Relaxed structures from a DFT study of Al on W's site at the 1/2⟨111⟩ edge dislocation in W (Im-3m)

They can include metastable forms and reference structures, such as a clean host or a free molecule. Learned potentials proposed many of the starting structures, and made any amorphous part.

The defect in the dipole's cell (AlW608), relaxed in PBEsol with the first 428 atoms held:
609
Lattice="39.8148 0 0 0.4843 31.2347 -2.5757 0 0 7.7272" pbc="T T T"
W 0.711 15.689 -1.291
W 3.355 15.82 -1.294
W 16.659 15.759 -1.286
W 6.01 15.929 -1.294
W 14.012 15.882 -1.284
W 8.679 15.984 -1.291
W 11.351 15.967 -1.287
W 0.592 20.234 -1.29
W 3.272 20.339 -1.292
W 16.762 20.297 -1.286
W 5.967 20.417 -1.292
W 11.377 20.444 -1.288
W 14.076 20.389 -1.286
W 8.672 20.455 -1.29
W 0.388 24.712 -1.285
W 3.152 24.807 -1.289
W 16.925 24.777 -1.291
W 5.909 24.88 -1.291
W 8.663 24.918 -1.29
W 11.415 24.911 -1.289
W 14.168 24.861 -1.289
W 37.164 28.962 -1.287
W 40.011 29.091 -1.287
W 3.028 29.21 -1.289
W 17.08 29.177 -1.29
W 5.849 29.31 -1.29
W 14.257 29.289 -1.29
W 8.653 29.368 -1.291
W 11.45 29.361 -1.29
W 5.374 9.097 -0.057
W 7.901 9.272 -0.063
W 0.574 0.068 -0.001
W 17.627 0.074 -0.002
W 3.426 0.197 -0.001
W 14.772 0.211 -0.003
W 6.273 0.311 -0.003
W 11.928 0.324 0
W 9.102 0.365 -0.002
W 26.237 4.12 -0.001
W 29.012 4.095 0
W 31.789 4.123 0.001
W 23.455 4.192 0
W 34.573 4.195 0
W 20.657 4.295 0.002
W 37.372 4.295 -0.003
W 0.37 4.408 -0.006
W 17.84 4.415 0.005
W 3.21 4.536 -0.01
W 14.991 4.553 0.006
W 6.105 4.687 -0.01
W 12.079 4.715 -0.001
W 9.093 4.819 0
W 23.569 8.638 -0.002
W 26.292 8.576 -0.002
W 29.019 8.553 -0.001
W 31.748 8.574 0.001
W 34.474 8.634 0.002
W 20.855 8.729 0.001
W 37.193 8.722 -0.002
W 18.154 8.838 0.008
W 39.901 8.827 -0.008
W 2.76 8.949 -0.023
W 15.489 8.968 0.026
W 10.375 9.293 0.041
W 37.052 13.234 0.002
W 21.007 13.252 -0.003
W 18.364 13.384 -0.001
W 39.701 13.363 0
W 2.523 13.502 -0.004
W 15.731 13.528 0.002
W 5.157 13.643 -0.005
W 7.801 13.742 -0.004
W 13.098 13.666 0.002
W 10.452 13.753 0
W 39.592 17.923 -0.003
W 2.43 18.047 -0.005
W 5.097 18.148 -0.005
W 15.82 18.071 0.002
W 7.779 18.21 -0.003
W 10.468 18.217 0
W 13.151 18.166 0.002
W 39.41 22.452 0.003
W 2.308 22.552 -0.002
W 5.031 22.632 -0.004
W 15.933 22.578 -0.001
W 7.758 22.681 -0.003
W 10.486 22.687 -0.001
W 13.212 22.651 0
W 39.164 26.873 0.003
W 2.158 26.983 0
W 16.072 27.02 -0.002
W 4.952 27.076 -0.002
W 7.733 27.134 -0.003
W 10.508 27.145 -0.002
W 13.285 27.104 -0.001
W 21.919 31.124 0
W 36.119 31.087 -0.002
W 38.972 31.217 -0.001
W 12.895 9.13 0.063
W 7.845 6.914 1.249
W 25.276 1.925 1.288
W 28.078 1.872 1.288
W 30.875 1.887 1.288
W 22.458 2.027 1.288
W 33.685 1.962 1.288
W 36.509 2.071 1.286
W 19.623 2.152 1.289
W 39.346 2.193 1.285
W 2.385 2.325 1.284
W 16.77 2.29 1.288
W 13.895 2.44 1.286
W 5.261 2.468 1.286
W 8.141 2.579 1.282
W 11.014 2.568 1.288
W 28.098 6.325 1.287
W 30.85 6.332 1.288
W 22.591 6.436 1.289
W 25.346 6.362 1.287
W 33.605 6.383 1.288
W 19.829 6.534 1.292
W 36.365 6.465 1.286
W 17.058 6.646 1.3
W 39.13 6.564 1.281
W 2.091 6.674 1.271
W 4.908 6.789 1.259
W 14.248 6.765 1.31
W 11.331 6.902 1.325
W 25.418 10.831 1.284
W 28.12 10.79 1.286
W 30.826 10.796 1.288
W 33.528 10.847 1.29
W 22.728 10.913 1.284
W 36.219 10.936 1.29
W 20.054 11.022 1.287
W 38.894 11.047 1.287
W 17.401 11.149 1.293
W 1.731 11.175 1.279
W 4.355 11.326 1.27
W 14.775 11.3 1.302
W 6.958 11.479 1.267
W 9.565 11.543 1.288
W 12.173 11.461 1.306
W 38.766 15.598 1.287
W 1.592 15.734 1.284
W 17.539 15.714 1.289
W 14.896 15.844 1.292
W 4.239 15.86 1.281
W 12.24 15.945 1.29
W 6.899 15.955 1.283
W 9.57 15.986 1.287
W 1.483 20.271 1.284
W 4.169 20.369 1.283
W 6.868 20.435 1.285
W 12.278 20.431 1.289
W 14.973 20.361 1.29
W 9.574 20.457 1.287
W 1.309 24.746 1.289
W 4.072 24.835 1.286
W 15.086 24.836 1.286
W 6.828 24.898 1.285
W 9.58 24.921 1.286
W 12.332 24.899 1.287
W 38.115 29.006 1.289
W 1.141 29.131 1.288
W 18.025 29.135 1.285
W 3.97 29.246 1.286
W 6.786 29.336 1.285
W 12.383 29.343 1.285
W 15.196 29.255 1.286
W 9.586 29.374 1.285
W 3.644 8.994 2.544
W 6.228 9.16 2.504
W 8.746 9.3 2.54
W 18.579 0.028 2.575
W 1.525 0.112 2.575
W 4.377 0.238 2.574
W 15.724 0.166 2.573
W 7.218 0.338 2.571
W 12.874 0.291 2.574
W 10.042 0.362 2.574
W 27.163 4.106 2.575
W 29.937 4.099 2.576
W 32.716 4.143 2.576
W 24.384 4.164 2.575
W 35.505 4.226 2.575
W 21.591 4.258 2.577
W 38.308 4.331 2.572
W 1.313 4.449 2.568
W 18.781 4.373 2.579
W 15.946 4.505 2.583
W 4.167 4.583 2.566
W 7.089 4.737 2.574
W 13.058 4.661 2.581
W 10.076 4.81 2.566
W 24.476 8.614 2.573
W 27.2 8.563 2.574
W 29.928 8.555 2.576
W 32.656 8.59 2.577
W 21.758 8.696 2.575
W 35.381 8.661 2.577
W 19.052 8.8 2.581
W 38.098 8.755 2.572
W 0.982 8.865 2.564
W 16.375 8.921 2.593
W 13.754 9.07 2.625
W 11.222 9.255 2.642
W 35.28 13.158 2.579
W 19.244 13.339 2.574
W 37.936 13.276 2.577
W 0.766 13.408 2.574
W 16.608 13.479 2.577
W 3.401 13.55 2.571
W 13.976 13.623 2.578
W 6.037 13.683 2.571
W 11.336 13.732 2.577
W 8.685 13.758 2.573
W 0.66 17.966 2.572
W 16.705 18.033 2.577
W 3.317 18.084 2.57
W 14.043 18.138 2.578
W 5.99 18.174 2.571
W 8.675 18.219 2.573
W 11.364 18.205 2.576
W 0.498 22.487 2.577
W 16.838 22.548 2.574
W 3.215 22.581 2.572
W 14.12 22.63 2.576
W 5.939 22.653 2.572
W 8.667 22.688 2.573
W 11.395 22.68 2.575
W 40.102 26.911 2.577
W 3.09 27.016 2.574
W 17.005 26.986 2.572
W 5.88 27.1 2.573
W 8.658 27.144 2.573
W 11.433 27.137 2.574
W 14.212 27.08 2.574
W 34.218 31.004 2.575
W 37.07 31.13 2.574
W 20.015 31.216 2.575
W 3.022 6.712 3.841
W 5.87 6.835 3.829
W 5.223 11.382 3.842
W 7.826 11.514 3.846
W 26.212 1.9 3.864
W 29.01 1.869 3.864
W 31.81 1.906 3.864
W 23.399 1.989 3.863
W 34.625 1.996 3.863
W 20.57 2.109 3.864
W 37.454 2.111 3.861
W 0.48 2.236 3.86
W 17.724 2.243 3.864
W 3.342 2.372 3.86
W 14.856 2.39 3.862
W 6.223 2.512 3.862
W 11.973 2.532 3.86
W 9.099 2.584 3.859
W 26.263 6.345 3.862
W 29.015 6.322 3.863
W 31.768 6.345 3.864
W 23.51 6.408 3.863
W 34.524 6.407 3.863
W 20.75 6.499 3.866
W 37.286 6.497 3.86
W 0.238 6.599 3.854
W 17.984 6.607 3.872
W 15.193 6.724 3.884
W 8.96 6.919 3.85
W 12.319 6.864 3.899
W 26.318 10.813 3.861
W 29.022 10.786 3.862
W 31.728 10.808 3.864
W 23.624 10.882 3.859
W 34.427 10.874 3.866
W 20.943 10.983 3.861
W 37.113 10.971 3.865
W 18.283 11.105 3.866
W 39.78 11.088 3.86
W 2.609 11.222 3.852
W 15.648 11.246 3.874
W 13.041 11.413 3.883
W 10.437 11.53 3.874
W 39.646 15.643 3.862
W 18.419 15.668 3.863
W 2.473 15.778 3.858
W 15.778 15.802 3.867
W 5.124 15.897 3.857
W 13.127 15.916 3.867
W 7.788 15.974 3.86
W 10.46 15.981 3.864
W 39.518 20.195 3.863
W 2.377 20.306 3.859
W 15.868 20.331 3.865
W 5.068 20.395 3.859
W 7.77 20.447 3.861
W 13.178 20.412 3.865
W 10.476 20.453 3.863
W 39.28 24.678 3.868
W 2.231 24.778 3.863
W 16.005 24.808 3.861
W 4.99 24.859 3.861
W 7.746 24.911 3.861
W 10.498 24.919 3.862
W 13.25 24.882 3.862
W 39.063 29.049 3.864
W 18.971 29.092 3.86
W 2.086 29.171 3.863
W 16.137 29.217 3.861
W 4.91 29.28 3.861
W 13.319 29.319 3.861
W 7.72 29.356 3.861
W 10.518 29.371 3.861
W 16.676 0.12 5.149
W 5.325 0.277 5.149
W 13.822 0.253 5.149
W 8.161 0.356 5.148
W 36.438 4.259 5.149
W 39.246 4.369 5.146
W 2.259 4.491 5.142
W 5.133 4.634 5.141
W 11.078 4.768 5.137
W 25.384 8.593 5.149
W 39.001 8.79 5.146
W 1.873 8.905 5.135
W 4.513 9.043 5.108
W 7.064 9.223 5.073
W 20.125 13.295 5.148
W 1.645 13.455 5.149
W 4.278 13.598 5.146
W 6.918 13.717 5.147
W 38.711 17.879 5.149
W 1.544 18.008 5.147
W 4.206 18.118 5.146
W 6.884 18.195 5.147
W 4.122 22.608 5.147
W 6.848 22.669 5.148
W 17.939 26.949 5.147
W 6.806 27.119 5.148
W 9.583 27.148 5.149
W 15.141 27.052 5.149
W 39.438 0.025 5.15
W 2.475 0.155 5.151
W 10.984 0.347 5.151
W 25.311 4.14 5.151
W 28.088 4.098 5.151
W 30.863 4.108 5.152
W 22.524 4.224 5.152
W 33.644 4.167 5.151
W 19.72 4.334 5.154
W 16.896 4.459 5.158
W 14.028 4.606 5.156
W 8.095 4.783 5.159
W 28.11 8.556 5.15
W 30.838 8.562 5.152
W 33.565 8.611 5.153
W 22.663 8.666 5.15
W 36.287 8.69 5.151
W 19.952 8.763 5.154
W 17.263 8.878 5.163
W 14.616 9.017 5.187
W 12.057 9.2 5.225
W 9.556 9.3 5.156
W 36.167 13.195 5.154
W 38.819 13.319 5.152
W 17.486 13.431 5.151
W 14.854 13.577 5.154
W 12.218 13.703 5.154
W 9.568 13.762 5.15
W 17.589 17.992 5.153
W 14.932 18.106 5.154
W 9.572 18.221 5.15
W 12.259 18.189 5.153
W 1.403 22.52 5.151
W 15.027 22.606 5.151
W 9.577 22.69 5.15
W 12.304 22.668 5.151
W 38.225 26.834 5.155
W 1.223 26.947 5.152
W 4.022 27.047 5.15
W 12.358 27.123 5.15
W 35.168 31.045 5.15
W 20.968 31.17 5.151
W 38.021 31.173 5.15
W 27.145 1.883 6.44
W 29.943 1.875 6.44
W 32.746 1.932 6.439
W 24.338 1.955 6.439
W 35.567 2.032 6.438
W 21.515 2.067 6.44
W 18.675 2.197 6.44
W 38.399 2.151 6.436
W 1.431 2.28 6.436
W 15.814 2.339 6.439
W 4.301 2.42 6.437
W 12.933 2.49 6.436
W 7.182 2.55 6.436
W 10.057 2.582 6.439
W 27.181 6.332 6.438
W 29.933 6.325 6.439
W 24.428 6.383 6.439
W 32.686 6.362 6.44
W 35.444 6.435 6.438
W 21.671 6.467 6.441
W 38.208 6.53 6.435
W 1.163 6.636 6.426
W 18.907 6.569 6.446
W 3.961 6.749 6.413
W 6.849 6.882 6.393
W 27.219 10.799 6.437
W 29.924 10.788 6.439
W 32.629 10.825 6.441
W 21.835 10.947 6.436
W 24.52 10.855 6.435
W 35.324 10.903 6.442
W 38.005 11.008 6.439
W 0.849 11.131 6.433
W 19.167 11.063 6.44
W 16.523 11.196 6.447
W 3.483 11.273 6.424
W 6.089 11.435 6.417
W 8.694 11.537 6.429
W 37.886 15.553 6.44
W 16.128 6.685 6.456
W 13.293 6.811 6.466
W 10.273 6.922 6.451
W 13.906 11.357 6.457
W 11.304 11.501 6.455
W 27.283 19.731 -1.302
W 29.878 19.726 -1.284
W 32.494 19.817 -1.264
W 24.685 19.882 -1.311
W 22.073 20.05 -1.301
W 35.104 19.977 -1.274
W 37.744 20.112 -1.283
W 19.428 20.182 -1.291
W 28.404 24.28 -1.313
W 25.322 24.423 -1.319
W 34.633 24.493 -1.262
W 22.477 24.557 -1.31
W 37.431 24.606 -1.276
W 19.692 24.676 -1.297
W 25.672 28.744 -1.289
W 28.542 28.652 -1.288
W 31.415 28.695 -1.286
W 34.297 28.824 -1.286
W 22.788 28.9 -1.29
W 19.923 29.045 -1.291
W 31.732 24.366 -1.238
W 26.541 22.025 -0.106
W 29.025 13.023 -0.001
W 31.712 13.05 0.002
W 23.663 13.136 -0.005
W 26.338 13.055 -0.003
W 34.389 13.126 0.003
W 26.378 17.538 -0.006
W 29.03 17.484 0
W 31.671 17.537 0.004
W 23.741 17.666 -0.008
W 34.313 17.651 0.005
W 21.11 17.813 -0.003
W 36.948 17.79 0.001
W 18.472 17.949 0.001
W 29.02 21.966 -0.014
W 23.981 22.222 -0.041
W 34.068 22.204 0.041
W 36.716 22.338 0.018
W 21.337 22.367 -0.02
W 18.644 22.481 -0.004
W 27.537 26.454 0.002
W 30.506 26.461 -0.004
W 24.584 26.629 -0.008
W 33.465 26.61 0.008
W 21.709 26.782 -0.009
W 36.338 26.751 0.008
W 18.878 26.91 -0.005
W 27.611 30.893 -0.001
W 30.434 30.886 0.001
W 24.776 30.987 -0.001
W 33.27 30.967 0
W 31.511 22.026 0.097
W 25.468 15.325 1.282
W 28.136 15.266 1.285
W 30.809 15.271 1.29
W 22.818 15.441 1.283
W 33.471 15.351 1.293
W 36.122 15.467 1.291
W 20.177 15.575 1.285
W 28.156 19.71 1.276
W 30.762 19.742 1.307
W 25.546 19.821 1.264
W 33.363 19.869 1.311
W 22.946 19.996 1.272
W 35.98 20.024 1.3
W 20.313 20.14 1.282
W 38.628 20.154 1.29
W 17.654 20.261 1.288
W 29.677 24.314 1.323
W 26.299 24.368 1.25
W 32.728 24.413 1.323
W 23.418 24.517 1.262
W 35.572 24.53 1.31
W 20.617 24.637 1.276
W 38.357 24.642 1.296
W 17.848 24.745 1.283
W 26.632 28.701 1.286
W 29.499 28.655 1.292
W 32.374 28.734 1.287
W 23.749 28.847 1.287
W 35.254 28.871 1.289
W 20.875 28.999 1.285
W 27.35 21.969 2.484
W 24.837 22.165 2.512
W 27.234 13.038 2.573
W 29.922 13.026 2.576
W 24.554 13.105 2.571
W 32.608 13.069 2.579
W 21.891 13.211 2.571
W 27.257 17.508 2.569
W 29.909 17.49 2.577
W 24.624 17.623 2.57
W 32.554 17.57 2.581
W 35.192 17.697 2.581
W 21.988 17.763 2.571
W 37.828 17.835 2.576
W 19.353 17.905 2.576
W 32.342 22.098 2.648
W 22.222 22.322 2.555
W 34.938 22.252 2.611
W 19.546 22.446 2.567
W 37.61 22.377 2.585
W 28.535 26.419 2.583
W 31.52 26.516 2.576
W 25.567 26.561 2.569
W 22.661 26.735 2.566
W 34.431 26.662 2.585
W 37.283 26.793 2.582
W 19.819 26.87 2.57
W 25.725 30.947 2.574
W 28.554 30.878 2.576
W 31.378 30.906 2.578
W 22.874 31.074 2.575
W 29.815 21.949 2.663
W 23.818 19.937 3.844
W 27.324 24.282 3.839
W 24.364 24.475 3.833
W 21.547 24.597 3.849
W 26.357 15.297 3.858
W 29.027 15.259 3.862
W 31.696 15.295 3.866
W 23.7 15.399 3.858
W 34.356 15.386 3.868
W 21.057 15.53 3.86
W 37.003 15.511 3.866
W 29.03 19.691 3.863
W 26.436 19.797 3.855
W 31.629 19.777 3.889
W 34.231 19.927 3.884
W 21.196 20.097 3.856
W 36.861 20.069 3.871
W 18.541 20.222 3.862
W 30.781 24.341 3.9
W 33.69 24.455 3.896
W 36.506 24.569 3.88
W 18.768 24.711 3.856
W 27.586 28.668 3.86
W 30.456 28.662 3.869
W 24.709 28.795 3.862
W 33.337 28.778 3.865
W 21.831 28.95 3.862
W 36.211 28.918 3.865
W 28.129 13.027 5.15
W 25.445 13.078 5.147
W 22.777 13.173 5.147
W 28.143 17.485 5.149
W 25.496 17.572 5.142
W 22.865 17.715 5.145
Al 28.187 21.915 5.08
W 25.696 22.113 5.073
W 23.116 22.275 5.118
W 20.44 22.407 5.14
W 17.745 22.516 5.147
W 29.516 26.421 5.146
W 26.538 26.507 5.145
W 23.621 26.682 5.143
W 20.761 26.827 5.144
W 26.669 30.916 5.149
W 30.818 13.035 5.152
W 33.499 13.097 5.155
W 30.795 17.503 5.156
W 33.435 17.608 5.157
W 36.07 17.744 5.155
W 20.232 17.86 5.15
W 30.666 21.996 5.236
W 33.193 22.153 5.211
W 35.828 22.297 5.173
W 38.505 22.414 5.159
W 32.495 26.562 5.164
W 35.387 26.707 5.161
W 29.493 30.877 5.153
W 32.323 30.932 5.152
W 23.827 31.029 5.151
W 27.246 15.277 6.436
W 29.918 15.261 6.441
W 32.585 15.319 6.443
W 24.585 15.362 6.434
W 35.24 15.426 6.443
W 21.937 15.485 6.435
W 19.298 15.622 6.438
